Relaxed structures: AgHg2InTe4

In AgHg2InTe4, every In atom was replaced by Al or Tl. Each began in the structure of AgHg2InTe4, and the atoms and the lattice relaxed within its symmetry.

AgHg2InTe4 (I-42m), relaxed in r2SCAN (our DFT code):
{"group": "I-42m", "cell": {"a": 6.545, "c": 12.991}, "sites": [["Ag", "2a", 0, 0, 0], ["Hg", "4d", 0, 0.5, 0.25], ["In", "2b", 0, 0, 0.5], ["Te", "8i", 0.248, 0.248, 0.8778]]}

AgHg2InTe4 (I-42m), relaxed in PBEsol (our DFT code):
{"group": "I-42m", "cell": {"a": 6.471, "c": 12.893}, "sites": [["Ag", "2a", 0, 0, 0], ["Hg", "4d", 0, 0.5, 0.25], ["In", "2b", 0, 0, 0.5], ["Te", "8i", 0.2454, 0.2454, 0.8778]]}

AgHg2InTe4 (I-42m), relaxed in LDA (VASP):
{"group": "I-42m", "cell": {"a": 6.407, "c": 12.781}, "sites": [["Ag", "2a", 0, 0, 0], ["Hg", "4d", 0, 0.5, 0.25], ["In", "2b", 0, 0, 0.5], ["Te", "8i", 0.2446, 0.2446, 0.8781]]}

AgHg2InTe4 (I-42m), relaxed in MS0 (VASP):
{"group": "I-42m", "cell": {"a": 6.477, "c": 12.88}, "sites": [["Ag", "2a", 0, 0, 0], ["Hg", "4d", 0, 0.5, 0.25], ["In", "2b", 0, 0, 0.5], ["Te", "8i", 0.2449, 0.2449, 0.8769]]}

AgHg2TlTe4 (I-42m), relaxed in PBEsol (our DFT code):
{"group": "I-42m", "cell": {"a": 6.489, "c": 13.032}, "sites": [["Ag", "2a", 0, 0, 0], ["Hg", "4d", 0, 0.5, 0.25], ["Te", "8i", 0.2404, 0.2404, 0.8756], ["Tl", "2b", 0, 0, 0.5]]}

AgHg2TlTe4 (I-42m), relaxed in LDA (VASP):
{"group": "I-42m", "cell": {"a": 6.426, "c": 12.906}, "sites": [["Ag", "2a", 0, 0, 0], ["Hg", "4d", 0, 0.5, 0.25], ["Te", "8i", 0.2398, 0.2398, 0.876], ["Tl", "2b", 0, 0, 0.5]]}

AgHg2TlTe4 (I-42m), relaxed in MS0 (VASP):
{"group": "I-42m", "cell": {"a": 6.485, "c": 13.002}, "sites": [["Ag", "2a", 0, 0, 0], ["Hg", "4d", 0, 0.5, 0.25], ["Te", "8i", 0.2409, 0.2409, 0.8753], ["Tl", "2b", 0, 0, 0.5]]}
